Relaxed point defects in AlSiTe3 (P-31m)

Each is one defect in a periodic cell, named by the atoms that it adds and removes. Nearby atoms may have rearranged, and its site needn't be the most stable one. Unless it was free, the lattice is the bulk crystal's, which may come from another functional.

One interstitial H atom (Al10HSi10Te30, charge +1), loosely relaxed in r2SCAN+rVV10:
51
Lattice="-3.4315 -5.9435 7.1494 -10.2945 5.9435 0 -10.2945 -5.9435 -7.1494" pbc="T T T"
Si -10.214 -5.852 -5.991
Te -11.494 -3.781 -5.399
Te -14.896 -2.083 -5.418
Te -18.078 0.032 -5.399
H -20.612 -2.198 -3.839
Te -5.791 -2.101 -1.977
Te -9.104 -3.828 -1.855
Te -12.534 -9.8 -1.797
Te -15.933 -8.032 -1.836
Te -19.575 -5.915 -1.825
Te -12.733 -5.929 -1.839
Te -15.929 -3.815 -1.849
Te -19.373 -2.082 -1.833
Te -12.497 -2.068 -1.819
Te -16.133 0.017 -1.819
Te -9.318 0.018 -1.817
Te -12.503 2.177 -1.744
Si -17.141 -5.919 -1.202
Si -10.309 -5.919 -1.206
Si -13.706 0.035 -1.17
Si -6.88 0.047 -1.224
Al -3.739 -1.999 -0.265
Al -6.895 -3.97 -0.068
Al -13.705 -3.932 -0.056
Al -13.722 -7.893 -0.045
Al -20.567 -3.948 -0.046
Al -17.045 -1.976 -0.026
Al -10.284 -1.973 -0.043
Al -10.216 1.953 0.003
Si -17.125 -5.92 1.077
Si -10.28 -5.936 1.073
Si -13.703 0.041 1.109
Si -6.825 -0.022 1.055
Te -4.378 -0.032 1.642
Te -11.493 -8.032 1.718
Te -14.699 -5.897 1.715
Te -7.843 -5.944 1.697
Te -18.321 -3.794 1.696
Te -11.484 -3.825 1.724
Te -4.634 -3.783 1.699
Te -8.052 -2.101 1.717
Te -7.991 2.093 1.735
Te -14.877 -2.075 1.763
Te -11.275 0.031 1.759
Te -11.355 3.893 1.904
Te -9.074 -3.814 5.29
Te -5.853 -5.938 5.36
Te -12.5 -2.108 5.385
Si -13.724 -0.018 6.029
Al -6.842 -3.923 7.082
Al -10.249 -1.96 7.1

One interstitial H atom (Al10HSi10Te30, charge -1), loosely relaxed in r2SCAN+rVV10:
51
Lattice="-3.4315 -5.9435 7.1494 -10.2945 5.9435 0 -10.2945 -5.9435 -7.1494" pbc="T T T"
Si -10.291 -5.947 -5.45
Te -14.917 -2.096 -5.457
Te -11.578 -3.686 -5.417
Te -17.991 -0.004 -5.425
H -10.28 -5.947 -3.961
Te -15.935 -8.051 -1.857
Te -19.577 -5.937 -1.856
Te -15.95 -3.832 -1.856
Te -12.728 -5.957 -1.808
Te -9.096 -3.829 -1.828
Te -19.384 -2.128 -1.815
Te -12.515 -2.111 -1.82
Te -5.629 -2.105 -1.789
Te -16.154 -0.006 -1.819
Te -9.292 0.02 -1.784
Te -12.525 2.09 -1.84
Te -12.571 -9.87 -1.688
Si -17.15 -5.947 -1.228
Si -10.292 -5.95 -1.211
Si -13.723 0 -1.18
Si -6.857 -0.001 -1.157
Al -13.734 -3.949 -0.06
Al -17.143 -1.981 -0.06
Al -13.723 -7.937 -0.032
Al -20.6 -3.981 -0.033
Al -6.873 -3.968 -0.049
Al -10.295 -1.987 -0.04
Al -3.404 -1.988 -0.002
Al -10.302 1.991 0
Si -17.148 -5.931 1.052
Si -10.295 -5.949 1.076
Si -13.725 0.007 1.098
Si -6.855 0.005 1.124
Te -14.718 -5.902 1.697
Te -7.866 -5.946 1.72
Te -18.339 -3.812 1.696
Te -11.504 -3.836 1.726
Te -4.681 -3.845 1.719
Te -14.923 -2.093 1.738
Te -8.065 -2.105 1.745
Te -11.295 -0.044 1.729
Te -11.487 -8.04 1.755
Te -4.429 0.001 1.756
Te -8.064 2.109 1.762
Te -11.577 3.684 1.777
Te -9.089 -3.847 5.339
Te -5.785 -5.951 5.478
Te -12.556 -2.053 5.479
Si -13.73 -0.012 6.465
Al -6.838 -3.958 7.115
Al -10.292 -1.962 7.112

One interstitial H atom (Al10HSi10Te30, atomic moments summing to 0.6 μB), loosely relaxed in r2SCAN+rVV10:
51
Lattice="-3.4315 -5.9435 7.1494 -10.2945 5.9435 0 -10.2945 -5.9435 -7.1494" pbc="T T T"
Si -10.297 -5.953 -5.41
Te -11.577 -3.71 -5.429
Te -14.914 -2.086 -5.412
Te -18.002 -0.013 -5.444
H -10.261 -5.936 -3.927
Te -15.955 -3.839 -1.857
Te -15.935 -8.058 -1.847
Te -12.723 -5.95 -1.814
Te -19.581 -5.944 -1.847
Te -9.095 -3.832 -1.821
Te -19.38 -2.119 -1.822
Te -12.511 -2.111 -1.822
Te -5.635 -2.103 -1.809
Te -16.153 0.003 -1.82
Te -9.293 0.012 -1.805
Te -12.523 2.098 -1.839
Te -12.568 -9.866 -1.685
Si -17.15 -5.95 -1.221
Si -10.29 -5.947 -1.188
Si -13.721 0 -1.19
Si -6.862 -0.003 -1.171
Al -20.572 -3.966 -0.05
Al -13.732 -3.951 -0.062
Al -6.87 -3.961 -0.051
Al -17.139 -1.979 -0.063
Al -13.724 -7.91 -0.043
Al -10.291 -1.981 -0.04
Al -3.434 -1.997 -0.01
Al -10.307 1.958 -0.012
Si -17.149 -5.93 1.06
Si -10.287 -5.945 1.102
Si -13.731 -0.005 1.091
Si -6.86 0.007 1.109
Te -11.482 -8.049 1.75
Te -14.723 -5.909 1.71
Te -7.849 -5.948 1.727
Te -18.342 -3.816 1.711
Te -11.504 -3.832 1.735
Te -4.665 -3.848 1.732
Te -14.93 -2.107 1.737
Te -8.062 -2.102 1.74
Te -11.304 -0.037 1.738
Te -8.068 2.117 1.748
Te -4.434 0.007 1.754
Te -11.575 3.708 1.77
Te -9.092 -3.85 5.317
Te -5.777 -5.951 5.502
Te -12.572 -2.048 5.487
Si -13.718 0 6.43
Al -6.874 -3.949 7.109
Al -10.277 -1.993 7.089
